Relaxed structures from a DFT study of these cases:
- HfCl4 adsorbed on a full inhibitor layer of butanethiol (bound by BuSH + OH* → C4H9S* + H2O; 4.1 per nm²) on amorphous MoO3 with 4.1 OH per nm² (a model of molybdenum's native oxide)
- the reaction [C4H9S]* + HfCl4 → Cl* + [C4H9S]HfCl3 at a full inhibitor layer of butanethiol (bound by BuSH + OH* → C4H9S* + H2O; 4.1 per nm²) on amorphous MoO3 with 4.1 OH per nm² (a model of molybdenum's native oxide)
- HfCl4 adsorbed on a full inhibitor layer of butanethiol (bound by BuSH + OH* → C4H9S* + H2O; 4.1 per nm²), less one molecule per cell, on amorphous MoO3 with 4.1 OH per nm² (a model of molybdenum's native oxide)
- the reaction O-H* + HfCl4 → O-HfCl3* + HCl at a full inhibitor layer of butanethiol (bound by BuSH + OH* → C4H9S* + H2O; 4.1 per nm²), less one molecule per cell, on amorphous MoO3 with 4.1 OH per nm² (a model of molybdenum's native oxide)
- the reaction [C4H9S]* + HfCl4 → Cl* + [C4H9S]HfCl3 at a full inhibitor layer of butanethiol (bound by BuSH + OH* → C4H9S* + H2O; 4.1 per nm²), less one molecule per cell, on amorphous MoO3 with 4.1 OH per nm² (a model of molybdenum's native oxide)

They can include metastable forms and reference structures, such as a clean host or a free molecule. Learned potentials proposed many of the starting structures, and made any amorphous part.

A slab (C24Cl4H54HfMo24O69S6), relaxed in r2SCAN+rVV10 with the first 43 atoms held:
182
Lattice="13 0 0 -6.5 11.2583 0 0 0 30" pbc="T T F"
O -2.151 4.494 6
O -0.95 9.185 7.229
O 8.567 1.091 7.396
Mo -2.117 4.834 7.626
O -1.539 6.527 7.747
O 6.435 5.624 7.984
O 9.152 5.327 8.115
O -0.499 4.087 8.322
O 10.257 3.019 8.43
O 5.813 8.746 8.506
O 2.169 2.164 8.592
O 3.189 4.625 8.637
Mo -1.074 8.255 8.609
O 0.763 7.199 8.722
Mo 8.963 1.84 8.828
O 2.924 8.847 8.979
O 7.749 3.328 9.081
Mo 7.602 5.463 9.164
O -2.623 8.65 9.317
O 4.824 2.537 9.488
Mo 2.947 3.269 9.6
O 0.022 9.267 9.84
O 9.829 0.616 9.915
O -0.38 1.605 9.937
O 7.693 7.056 9.885
Mo 1.635 8.255 9.87
Mo -0.291 3.282 9.985
O -5.095 9.765 10.029
O 7.378 1.193 10.089
Mo 6.277 8.704 10.109
O -2.503 11.09 10.23
Mo 6.331 2.698 10.397
O 1.331 3.843 10.587
O 6.424 4.612 10.554
O -1.199 6.78 10.633
O 5.244 7.024 10.683
O 5.21 9.742 10.908
Mo -3.538 9.984 10.949
O 9.081 5.018 10.977
O -1.529 3.874 11.064
O 2.178 7.141 11.236
O 3.85 4.557 11.278
O 2.118 9.838 11.312
O 3.041 2.065 11.506
Mo 9.011 0.251 11.622
O 9.077 2.461 11.72
Mo 4.895 5.771 11.894
O -2.703 8.595 11.969
O 5.962 2.467 12.057
Mo 9.669 4.054 12.294
Mo -1.521 7.22 12.256
O 7.305 8.294 12.345
O -4.083 10.889 12.358
O 10.303 0.202 12.682
O 7.499 0.521 12.797
O 0.123 7.74 12.772
O -2.127 5.713 12.935
O 0.802 1.914 12.973
O 6.157 5.178 13.06
O 3.903 6.647 13.101
Mo 2.73 1.654 13.168
Mo 1.929 7.041 13.213
O 11.098 3.083 13.516
O 4.549 0.807 13.624
O 8.609 4.412 13.642
O 1.429 5.56 13.849
Mo 6.27 1.239 13.934
O 3.172 3.067 13.967
Mo 7.187 8.416 14.069
Mo -0.533 2.197 14.212
O -1.984 7.92 14.433
O 2.134 8.173 14.455
O 5.671 9.265 14.462
O 6.564 2.925 14.591
O 7.224 6.752 14.805
O -4.456 9.239 14.802
O 11.915 0.676 14.946
Mo 6.772 4.834 14.889
O 2.07 0.686 14.983
O 6.639 0.345 15.312
O 0.136 3.132 15.445
O 3.096 10.764 15.424
O 5.294 5.012 15.639
Mo 4.632 10.318 15.907
H 2.958 5.925 16.077
Mo -2.294 8.029 16.124
O 7.872 4.688 16.366
S -2.095 10.445 16.416
H 1.34 5.486 16.534
O -3.202 6.39 16.467
Mo -4.625 10.993 16.496
H 7.418 2.303 16.558
H 2.846 3.516 16.617
S 4.24 8.13 16.602
O 6.684 10.441 16.617
H 1.887 8.395 16.729
C 2.353 5.602 16.929
S 9.718 2.572 16.97
O -0.853 7.75 16.952
H 8.185 0.838 17.143
C 8.058 1.903 17.342
C 2.909 4.269 17.405
S -1.172 4.795 17.416
Mo 9.527 4.81 17.419
H 7.661 6.808 17.492
C 2.637 8.091 17.464
H 6.632 8.222 17.479
H 3.96 4.38 17.679
H 5.914 0.319 17.788
O 2.058 0.833 17.766
H 0.336 3.037 17.763
S -4.094 8.836 17.757
H -0.372 9.83 17.897
H 5.417 2.286 17.989
C 2.38 6.694 18.007
C 7.471 7.756 17.995
C -1.102 10.638 17.969
S 4.12 11.102 18.041
H 6.205 3.826 18.184
H 2.675 8.856 18.25
H 2.386 3.882 18.282
C -0.424 3.47 18.417
H 1.42 6.738 18.537
H -1.186 2.718 18.628
C 7.458 2.17 18.724
C 6.089 2.843 18.654
H 5.382 6.553 18.702
H 3.14 6.459 18.76
H 5.05 9.192 18.98
H 6.224 10.511 19.005
O 9.112 4.898 19.12
C 5.186 10.256 19.225
H 7.388 1.221 19.26
H 8.121 2.783 19.33
C -1.805 10.635 19.313
H 4.117 0.298 19.433
H -2.512 9.808 19.372
H 0.904 4.811 19.461
C 7.14 7.546 19.464
H 6.443 5.525 19.634
C 6.005 6.525 19.604
C 0.211 4 19.693
H 1.609 2.369 19.754
H 6.862 8.5 19.918
C 5.448 2.992 20.026
H 4.484 3.5 19.957
H 8.025 7.211 20.006
Cl -2.093 7.008 20.315
H -0.285 9.512 20.336
C 0.939 2.889 20.445
H -0.541 4.448 20.355
H 2.724 11.013 20.445
H -0.052 11.247 20.445
H 5.279 2.018 20.49
C -0.814 10.463 20.465
H 6.087 3.566 20.701
H 4.541 7.664 20.727
H 3.047 9.305 20.668
C 4.81 10.548 20.67
H 0.204 2.149 20.78
C 5.128 6.748 20.828
H 11.578 0.318 20.924
Cl 10.237 2.657 20.855
H 4.427 5.922 20.969
C 3.343 10.306 21.007
Hf 9.985 4.991 21.168
H 2.465 4.161 21.308
H 5.44 9.903 21.296
C 1.718 3.432 21.635
H 5.724 6.836 21.737
C -1.526 10.479 21.811
H -2.267 9.679 21.864
H 4.456 0.17 21.968
H 2.243 2.633 22.161
Cl 7.944 5.295 22.209
H 1.057 3.928 22.346
C 3.063 10.453 22.495
H -0.825 10.34 22.635
H 2.006 10.296 22.716
H 9.834 0.194 22.843
Cl -1.637 5.027 23.061
H 3.637 9.728 23.076

A slab (C24Cl4H54HfMo24O69S6), relaxed in r2SCAN+rVV10 with the first 43 atoms held:
182
Lattice="13 0 0 -6.5 11.2583 0 0 0 30" pbc="T T F"
O -2.151 4.494 6
O -0.95 9.185 7.229
O 8.567 1.091 7.396
Mo -2.117 4.834 7.626
O -1.539 6.527 7.747
O 6.435 5.624 7.984
O 9.152 5.327 8.115
O -0.499 4.087 8.322
O 10.257 3.019 8.43
O 5.813 8.746 8.506
O 2.169 2.164 8.592
O 3.189 4.625 8.637
Mo -1.074 8.255 8.609
O 0.763 7.199 8.722
Mo 8.963 1.84 8.828
O 2.924 8.847 8.979
O 7.749 3.328 9.081
Mo 7.602 5.463 9.164
O -2.623 8.65 9.317
O 4.824 2.537 9.488
Mo 2.947 3.269 9.6
O 0.022 9.267 9.84
O 9.829 0.616 9.915
O -0.38 1.605 9.937
O 7.693 7.056 9.885
Mo 1.635 8.255 9.87
Mo -0.291 3.282 9.985
O -5.095 9.765 10.029
O 7.378 1.193 10.089
Mo 6.277 8.704 10.109
O -2.503 11.09 10.23
Mo 6.331 2.698 10.397
O 1.331 3.843 10.587
O 6.424 4.612 10.554
O -1.199 6.78 10.633
O 5.244 7.024 10.683
O 5.21 9.742 10.908
Mo -3.538 9.984 10.949
O 9.081 5.018 10.977
O -1.529 3.874 11.064
O 2.178 7.141 11.236
O 3.85 4.557 11.278
O 2.118 9.838 11.312
O 3.041 2.065 11.506
Mo 9.01 0.25 11.622
O 9.076 2.463 11.723
Mo 4.893 5.772 11.895
O -2.702 8.595 11.97
O 5.963 2.467 12.057
Mo 9.67 4.055 12.294
Mo -1.52 7.222 12.256
O 7.308 8.299 12.34
O -4.083 10.89 12.357
O 10.302 0.203 12.682
O 7.5 0.521 12.797
O 0.124 7.744 12.77
O -2.126 5.715 12.934
O 0.803 1.913 12.978
O 6.152 5.18 13.062
O 3.898 6.647 13.102
Mo 2.733 1.657 13.17
Mo 1.925 7.033 13.213
O 11.096 3.085 13.517
O 4.55 0.813 13.63
O 8.604 4.409 13.641
O 1.418 5.547 13.831
Mo 6.273 1.241 13.937
O 3.173 3.073 13.963
Mo 7.192 8.421 14.065
Mo -0.535 2.196 14.213
O -1.983 7.921 14.433
O 2.124 8.151 14.469
O 5.672 9.263 14.459
O 6.573 2.926 14.592
O 7.239 6.756 14.806
O -4.456 9.251 14.794
O 11.912 0.673 14.944
Mo 6.789 4.838 14.892
O 2.077 0.693 14.987
O 6.644 0.347 15.315
O 3.095 10.754 15.423
O 0.131 3.126 15.451
O 5.316 5.013 15.652
Mo 4.632 10.313 15.905
H 2.976 5.912 16.057
Mo -2.279 8.023 16.127
O 7.89 4.688 16.368
S -2.087 10.442 16.423
H 1.345 5.504 16.499
O -3.181 6.383 16.473
Mo -4.62 10.991 16.494
H 7.421 2.303 16.571
H 2.797 3.496 16.564
S 4.25 8.121 16.595
O 6.687 10.442 16.614
H 1.898 8.384 16.747
C 2.358 5.591 16.901
O -0.831 7.744 16.945
S 9.719 2.566 16.995
H 8.178 0.839 17.172
C 8.054 1.906 17.362
C 2.881 4.238 17.36
S -1.158 4.783 17.437
Mo 9.542 4.808 17.432
H 7.672 6.802 17.488
C 2.655 8.07 17.47
H 6.643 8.215 17.472
H 3.935 4.32 17.633
S -4.084 8.831 17.749
H 5.95 0.283 17.793
O 2.062 0.824 17.769
H 0.332 3.009 17.779
H -0.407 9.789 17.943
H 5.405 2.252 18
C 2.403 6.665 17.994
C 7.482 7.751 17.989
C -1.106 10.626 17.986
S 4.117 11.09 18.039
H 6.168 3.809 18.163
H 2.351 3.855 18.233
H 2.7 8.823 18.267
C -0.42 3.452 18.436
H 1.451 6.701 18.538
C 7.447 2.185 18.74
H -1.19 2.71 18.652
C 6.067 2.834 18.653
H 3.173 6.416 18.732
H 5.396 6.547 18.692
H 5.062 9.189 18.982
H 6.226 10.517 19.003
O 9.12 4.906 19.13
C 5.191 10.254 19.225
H 7.392 1.245 19.293
H 8.096 2.822 19.336
C -1.828 10.678 19.319
H 4.129 0.364 19.413
H -2.566 9.88 19.384
H 0.922 4.783 19.477
C 7.149 7.543 19.459
H 6.455 5.521 19.627
C 6.015 6.52 19.596
C 0.224 3.976 19.71
H 1.631 2.352 19.765
H 4.447 3.489 19.938
H 6.869 8.497 19.91
C 5.421 3.003 20.021
H 8.034 7.21 20.002
Cl -2.085 7.011 20.332
H -0.523 4.426 20.376
H -0.348 9.529 20.372
H 2.725 11.003 20.445
H 6.424 0 20.471
H 5.271 2.038 20.509
C 0.948 2.858 20.455
C -0.856 10.492 20.487
H 6.047 3.606 20.683
H 4.547 7.66 20.712
H 3.055 9.297 20.673
C 4.813 10.547 20.67
H 0.214 2.108 20.768
C 5.133 6.743 20.816
H 11.576 0.319 20.921
Cl 10.231 2.659 20.864
H 4.432 5.918 20.955
C 3.347 10.3 21.008
Hf 9.987 4.994 21.181
H 5.446 9.906 21.296
H 2.452 4.127 21.361
C 1.709 3.385 21.664
H 5.725 6.832 21.728
C -1.587 10.532 21.822
H -2.343 9.746 21.871
H 4.41 0.234 21.965
H 2.234 2.581 22.182
Cl 7.944 5.301 22.215
H 1.033 3.862 22.377
C 3.068 10.45 22.496
H 2.012 10.29 22.719
H -0.899 10.387 22.656
H 9.836 0.192 22.841
Cl -1.637 5.023 23.075
H 3.646 9.728 23.079

A slab (C24Cl4H54HfMo24O69S6), relaxed in r2SCAN+rVV10 with the first 43 atoms held:
182
Lattice="13 0 0 -6.5 11.2583 0 0 0 30" pbc="T T F"
O -2.151 4.494 6
O -0.95 9.185 7.229
O 8.567 1.091 7.396
Mo -2.117 4.834 7.626
O -1.539 6.527 7.747
O 6.435 5.624 7.984
O 9.152 5.327 8.115
O -0.499 4.087 8.322
O 10.257 3.019 8.43
O 5.813 8.746 8.506
O 2.169 2.164 8.592
O 3.189 4.625 8.637
Mo -1.074 8.255 8.609
O 0.763 7.199 8.722
Mo 8.963 1.84 8.828
O 2.924 8.847 8.979
O 7.749 3.328 9.081
Mo 7.602 5.463 9.164
O -2.623 8.65 9.317
O 4.824 2.537 9.488
Mo 2.947 3.269 9.6
O 0.022 9.267 9.84
O 9.829 0.616 9.915
O -0.38 1.605 9.937
O 7.693 7.056 9.885
Mo 1.635 8.255 9.87
Mo -0.291 3.282 9.985
O -5.095 9.765 10.029
O 7.378 1.193 10.089
Mo 6.277 8.704 10.109
O -2.503 11.09 10.23
Mo 6.331 2.698 10.397
O 1.331 3.843 10.587
O 6.424 4.612 10.554
O -1.199 6.78 10.633
O 5.244 7.024 10.683
O 5.21 9.742 10.908
Mo -3.538 9.984 10.949
O 9.081 5.018 10.977
O -1.529 3.874 11.064
O 2.178 7.141 11.236
O 3.85 4.557 11.278
O 2.118 9.838 11.312
O 3.034 2.065 11.496
Mo 9.007 0.252 11.621
O 9.078 2.458 11.694
Mo 4.896 5.77 11.897
O -2.701 8.594 11.988
O 5.958 2.471 12.056
Mo 9.679 4.042 12.278
Mo -1.523 7.214 12.256
O 7.312 8.296 12.323
O -4.085 10.894 12.351
O 10.296 0.206 12.684
O 7.497 0.529 12.795
O 0.117 7.737 12.774
O -2.129 5.703 12.93
O 0.794 1.917 12.974
O 6.159 5.193 13.068
O 3.892 6.64 13.102
Mo 2.725 1.669 13.161
Mo 1.918 7.014 13.212
O 11.084 3.053 13.5
O 4.537 0.827 13.623
O 8.614 4.385 13.627
O 1.404 5.518 13.799
Mo 6.264 1.25 13.929
O 3.164 3.091 13.943
Mo 7.203 8.414 14.048
Mo -0.551 2.17 14.21
O -1.962 7.878 14.496
O 2.107 8.109 14.49
O 5.669 9.224 14.45
O 6.577 2.928 14.583
O 7.31 6.75 14.794
O -4.473 9.294 14.757
O 11.91 0.634 14.928
Mo 6.842 4.842 14.885
O 2.059 0.716 14.98
O 6.622 0.349 15.306
O 3.103 10.716 15.442
O 0.088 3.106 15.457
O 5.391 5.026 15.687
Mo 4.646 10.273 15.909
H 2.992 5.869 15.998
Mo -2.208 7.993 16.197
O 7.983 4.661 16.323
H 7.554 2.216 16.427
H 2.617 3.429 16.448
H 1.343 5.531 16.442
S -2.112 10.426 16.37
Mo -4.618 10.974 16.463
O -3.097 6.358 16.584
S 4.282 8.072 16.579
O 6.689 10.421 16.606
C 2.364 5.547 16.833
H 1.932 8.331 16.796
S 9.815 2.523 16.961
O -0.744 7.792 17.011
H 8.298 0.776 17.093
C 2.818 4.154 17.239
C 8.145 1.842 17.259
H 3.892 4.158 17.426
S -1.104 4.739 17.542
Mo 9.595 4.74 17.453
H 7.724 6.763 17.51
C 2.708 7.994 17.488
H 6.672 8.16 17.496
H 5.589 2.622 17.597
S -4.063 8.816 17.734
H -0.188 10.468 17.686
O 2.107 0.777 17.759
H 0.37 2.935 17.801
H 5.3 0.644 17.922
C -1.198 10.813 17.923
C 2.471 6.571 17.967
C 7.525 7.713 18.006
H 6.492 3.999 18.146
S 4.136 11.022 18.057
H 2.333 3.804 18.151
H 2.773 8.72 18.308
C 6.195 2.987 18.436
C -0.373 3.362 18.478
C 7.444 2.12 18.59
H 1.546 6.586 18.556
H -1.145 2.618 18.677
H 3.275 6.286 18.655
H 5.44 6.533 18.755
H 7.18 1.157 19.027
H 5.122 9.127 18.97
H 6.268 10.469 18.981
O 9.099 4.762 19.136
H -1.796 9.185 19.201
C 5.24 10.191 19.219
H 8.121 2.577 19.309
C -1.677 10.267 19.254
C 7.218 7.516 19.483
H -2.657 10.688 19.497
H 4.568 3.805 19.615
H 0.978 4.659 19.553
C 5.346 3.045 19.7
H 6.499 5.507 19.691
C 6.072 6.511 19.651
H 1.711 2.235 19.755
C 0.284 3.841 19.766
H 4.845 2.093 19.892
H 6.96 8.478 19.932
H 8.109 7.174 20.012
H 0.274 10.101 20.159
H 6.005 0.396 20.427
Cl -2.095 6.783 20.415
C -0.688 10.581 20.381
C 1.021 2.703 20.463
H -0.459 4.264 20.452
H 2.795 10.928 20.51
H 5.956 3.285 20.575
H 0.296 1.932 20.744
H 3.128 9.217 20.686
C 4.888 10.464 20.674
Cl 10.235 2.468 20.803
H 4.615 7.663 20.769
H 11.656 0.232 20.935
C 5.213 6.758 20.883
C 3.43 10.211 21.04
H 4.525 5.928 21.059
Hf 9.924 4.774 21.203
H 5.534 9.817 21.28
H 2.523 3.936 21.42
C 1.773 3.189 21.694
C -1.202 10.12 21.738
H 5.825 6.875 21.778
H -1.346 9.04 21.767
H -2.162 10.591 21.967
H 2.291 2.367 22.192
Cl 7.848 5.026 22.188
H 1.094 3.646 22.416
C 3.19 10.323 22.537
H -0.504 10.391 22.532
H 2.141 10.154 22.785
H 9.965 0.058 22.9
Cl -1.75 4.758 23.134
H 3.785 9.589 23.086

A slab (C24H54Mo24O69S6), relaxed in r2SCAN+rVV10 with the first 43 atoms held:
177
Lattice="13 0 0 -6.5 11.2583 0 0 0 30" pbc="T T F"
O -2.151 4.494 6
O -0.95 9.185 7.229
O 8.567 1.091 7.396
Mo -2.117 4.834 7.626
O -1.539 6.527 7.747
O 6.435 5.624 7.984
O 9.152 5.327 8.115
O -0.499 4.087 8.322
O 10.257 3.019 8.43
O 5.813 8.746 8.506
O 2.169 2.164 8.592
O 3.189 4.625 8.637
Mo -1.074 8.255 8.609
O 0.763 7.199 8.722
Mo 8.963 1.84 8.828
O 2.924 8.847 8.979
O 7.749 3.328 9.081
Mo 7.602 5.463 9.164
O -2.623 8.65 9.317
O 4.824 2.537 9.488
Mo 2.947 3.269 9.6
O 0.022 9.267 9.84
O 9.829 0.616 9.915
O -0.38 1.605 9.937
O 7.693 7.056 9.885
Mo 1.635 8.255 9.87
Mo -0.291 3.282 9.985
O -5.095 9.765 10.029
O 7.378 1.193 10.089
Mo 6.277 8.704 10.109
O -2.503 11.09 10.23
Mo 6.331 2.698 10.397
O 1.331 3.843 10.587
O 6.424 4.612 10.554
O -1.199 6.78 10.633
O 5.244 7.024 10.683
O 5.21 9.742 10.908
Mo -3.538 9.984 10.949
O 9.081 5.018 10.977
O -1.529 3.874 11.064
O 2.178 7.141 11.236
O 3.85 4.557 11.278
O 2.118 9.838 11.312
O 3.048 2.063 11.514
Mo 9.009 0.252 11.626
O 9.067 2.463 11.745
Mo 4.887 5.776 11.889
O -2.718 8.585 11.939
O 5.972 2.458 12.058
Mo 9.661 4.062 12.305
Mo -1.512 7.237 12.254
O 7.319 8.293 12.377
O -4.076 10.873 12.376
O 10.303 0.207 12.686
O 7.499 0.504 12.813
O 0.14 7.754 12.757
O 0.78 1.866 12.915
O 6.146 5.138 13.035
O -2.129 5.751 12.957
O 3.924 6.678 13.094
Mo 2.71 1.622 13.16
Mo 1.97 7.18 13.225
O 11.108 3.107 13.519
O 8.605 4.44 13.642
O 4.559 0.82 13.655
Mo 6.287 1.22 13.969
O 3.106 3.023 14.002
O 1.518 5.811 14.105
Mo 7.144 8.441 14.092
Mo -0.515 2.207 14.184
O 2.241 8.475 14.277
O -1.925 8.106 14.368
O 5.653 9.379 14.393
O 6.596 2.909 14.613
O 6.957 6.803 14.795
O 1.973 0.621 14.937
Mo 6.642 4.818 14.883
O -4.428 9.107 14.908
O 11.914 0.744 15.025
O 0.238 3.172 15.338
O 6.656 0.335 15.353
O 3.084 10.842 15.478
O 5.152 4.902 15.623
Mo 4.621 10.341 15.898
Mo -2.444 8.24 16.008
O 7.755 4.818 16.314
O -3.339 6.605 16.268
S -2.228 10.701 16.447
H 3.182 5.743 16.484
Mo -4.742 11.05 16.517
S 4.206 8.155 16.594
H 1.828 8.254 16.559
O 6.629 10.318 16.609
S 9.596 2.661 16.775
H 1.526 5.365 16.811
O -1.062 7.978 16.941
S -1.164 4.965 17.04
Mo 9.532 4.948 17.193
H 8.018 1.026 17.299
C 2.479 5.576 17.302
H 7.289 2.624 17.418
C 2.553 8.136 17.368
H 2.941 3.463 17.518
H 7.67 7.01 17.482
O 1.723 1.008 17.686
C 8.154 2.025 17.716
H -0.992 2.717 17.724
H 6.623 8.389 17.708
H 0.551 3.567 17.808
S -4.098 9.008 17.92
H -0.418 11.013 17.895
H 2.493 9.024 18.008
C -0.502 3.633 18.08
C 2.963 4.38 18.11
C 2.359 6.845 18.147
C 7.495 7.882 18.113
C -1.452 10.734 18.122
S 4.175 11.141 18.056
H 3.992 4.541 18.448
H -1.452 9.716 18.504
H 1.368 6.896 18.616
H 4.524 1.464 18.785
O 9.192 5.014 18.835
H 2.349 4.217 19.003
H 6.335 5.614 19.014
H 3.087 6.812 18.966
H 5.153 9.205 18.962
C 4.407 0.425 19.112
H 6.251 10.583 19.115
H 3.333 0.242 19.162
C 8.333 2.001 19.242
H 5.217 6.939 19.176
C 5.215 10.263 19.246
H 9.331 2.366 19.506
H 8.302 0.96 19.58
C -0.689 3.791 19.575
C 6.102 6.486 19.635
C 7.266 7.468 19.556
H 7.345 3.853 19.695
H 6.29 2.457 19.752
H -1.755 3.851 19.817
H -0.444 1.684 19.877
H -0.239 4.732 19.912
C 7.294 2.809 20.009
H 8.169 7.006 19.965
H 1.022 2.596 20.116
H 7.056 8.351 20.17
H 2.641 10.102 20.224
C -0.056 2.612 20.31
C 4.988 0.226 20.509
H 6.074 0.371 20.495
C 4.712 10.472 20.669
H 3.511 8.694 20.799
H -1.677 10.444 20.81
H 11.115 0.284 20.88
C 3.388 9.773 20.954
H 4.987 5.313 21.083
C 5.79 6.053 21.058
H 4.488 2.207 21.239
H 5.479 10.094 21.356
C 4.342 1.162 21.522
C 7.521 2.713 21.51
H 6.669 5.612 21.533
H 3.266 0.984 21.576
H 5.478 6.906 21.667
H 7.497 1.672 21.846
C -0.323 2.644 21.807
H 8.498 3.124 21.777
H -1.397 2.61 22.015
H 6.762 3.259 22.073
H 0.142 1.797 22.316
H 0.069 3.559 22.257
C 2.882 10.045 22.363
H 4.758 1.025 22.522
H 2.737 11.117 22.521
H 1.93 9.547 22.552
H 3.596 9.696 23.113

A slab (C24H54Mo24O69S6), relaxed in r2SCAN+rVV10 with the first 43 atoms held:
177
Lattice="13 0 0 -6.5 11.2583 0 0 0 30" pbc="T T F"
O -2.151 4.494 6
O -0.95 9.185 7.229
O 8.567 1.091 7.396
Mo -2.117 4.834 7.626
O -1.539 6.527 7.747
O 6.435 5.624 7.984
O 9.152 5.327 8.115
O -0.499 4.087 8.322
O 10.257 3.019 8.43
O 5.813 8.746 8.506
O 2.169 2.164 8.592
O 3.189 4.625 8.637
Mo -1.074 8.255 8.609
O 0.763 7.199 8.722
Mo 8.963 1.84 8.828
O 2.924 8.847 8.979
O 7.749 3.328 9.081
Mo 7.602 5.463 9.164
O -2.623 8.65 9.317
O 4.824 2.537 9.488
Mo 2.947 3.269 9.6
O 0.022 9.267 9.84
O 9.829 0.616 9.915
O -0.38 1.605 9.937
O 7.693 7.056 9.885
Mo 1.635 8.255 9.87
Mo -0.291 3.282 9.985
O -5.095 9.765 10.029
O 7.378 1.193 10.089
Mo 6.277 8.704 10.109
O -2.503 11.09 10.23
Mo 6.331 2.698 10.397
O 1.331 3.843 10.587
O 6.424 4.612 10.554
O -1.199 6.78 10.633
O 5.244 7.024 10.683
O 5.21 9.742 10.908
Mo -3.538 9.984 10.949
O 9.081 5.018 10.977
O -1.529 3.874 11.064
O 2.178 7.141 11.236
O 3.85 4.557 11.278
O 2.118 9.838 11.312
O 3.04 2.067 11.52
Mo 9.007 0.252 11.624
O 9.066 2.463 11.74
Mo 4.889 5.775 11.891
O -2.719 8.585 11.938
O 5.965 2.457 12.056
Mo 9.663 4.06 12.303
Mo -1.512 7.238 12.254
O 7.324 8.293 12.38
O -4.079 10.873 12.374
O 10.297 0.208 12.687
O 7.492 0.502 12.803
O 0.141 7.75 12.756
O 0.771 1.867 12.926
O 6.146 5.142 13.04
O -2.13 5.753 12.959
O 3.919 6.668 13.097
Mo 2.701 1.622 13.165
Mo 1.956 7.131 13.223
O 11.106 3.102 13.519
O 4.548 0.814 13.648
O 8.607 4.436 13.639
Mo 6.277 1.218 13.956
O 3.103 3.017 14.015
O 1.487 5.717 14.019
Mo 7.155 8.438 14.096
Mo -0.531 2.188 14.193
O 2.208 8.37 14.347
O -1.915 8.128 14.362
O 5.656 9.358 14.404
O 6.594 2.905 14.599
O 6.987 6.796 14.8
O 1.962 0.623 14.947
Mo 6.667 4.816 14.885
O -4.423 9.116 14.913
O 11.895 0.711 15.009
O 6.648 0.333 15.34
O 0.211 3.136 15.37
O 3.071 10.792 15.487
O 5.181 4.901 15.633
Mo 4.617 10.32 15.91
Mo -2.435 8.268 16.001
O 7.788 4.806 16.312
H 3.152 5.753 16.345
O -3.327 6.628 16.25
S -2.234 10.726 16.446
Mo -4.75 11.055 16.529
S 4.244 8.124 16.603
H 1.868 8.252 16.627
O 6.626 10.313 16.62
H 1.516 5.347 16.732
H 7.299 2.303 16.82
S 9.641 2.691 16.846
O -1.054 8.007 16.937
S -1.145 4.987 17.039
H 2.974 3.415 17.231
Mo 9.554 4.993 17.205
C 2.493 5.532 17.187
C 2.61 8.079 17.41
H 8.213 0.954 17.488
C 8.074 2.036 17.539
H 7.701 7.004 17.547
O 1.702 1.016 17.697
H 6.641 8.376 17.749
H -1.004 2.768 17.815
H 0.56 3.58 17.815
C 3.02 4.287 17.886
S -4.083 9.024 17.933
H -0.395 10.932 17.874
C -0.482 3.686 18.115
C 2.419 6.745 18.115
H 2.578 8.929 18.102
C -1.451 10.771 18.114
S 4.163 11.12 18.065
H 4.064 4.434 18.182
C 7.521 7.888 18.16
H 4.692 1.582 18.607
H 1.446 6.781 18.62
H -1.551 9.784 18.563
H 2.454 4.055 18.795
O 9.212 5.124 18.844
C 7.699 2.491 18.937
H 7.52 3.568 18.943
H 3.174 6.651 18.904
C 4.499 0.588 19.027
H 5.25 9.239 18.969
H 3.414 0.498 19.099
H 6.256 10.683 19.144
H 6.734 2.031 19.167
H 6.436 5.598 19.17
H 5.283 6.906 19.249
C 5.242 10.296 19.26
C -0.62 3.916 19.606
C 7.313 7.506 19.617
H 9.706 2.433 19.704
C 6.174 6.498 19.739
H -1.668 4.092 19.868
H -0.067 4.816 19.899
H -0.606 1.811 19.991
C 8.703 2.133 20.026
H 8.231 7.08 20.03
H 8.735 1.044 20.141
H 0.966 2.555 20.134
H 7.086 8.402 20.206
H 2.667 9.989 20.205
H 6.177 0.446 20.4
C 5.081 0.474 20.435
C -0.093 2.702 20.369
C 4.71 10.458 20.679
H 3.607 8.616 20.753
H 11.055 0.26 20.907
H 4.945 2.583 20.917
C 3.424 9.682 20.935
H -1.731 10.775 20.867
H 5.033 5.415 21.235
C 5.854 6.133 21.18
C 4.616 1.622 21.32
H 8.412 3.883 21.257
H 3.524 1.648 21.377
C 8.37 2.796 21.354
H 5.488 10.108 21.369
H 7.365 2.529 21.691
H 6.72 5.688 21.675
H 5.563 7.017 21.754
C -0.295 2.821 21.871
H 9.072 2.502 22.137
H -1.355 2.94 22.113
H 5.003 1.533 22.337
H 0.233 3.69 22.272
C 2.887 9.89 22.343
H 0.071 1.937 22.397
H 1.975 9.315 22.512
H 2.655 10.944 22.518
H 3.619 9.584 23.095
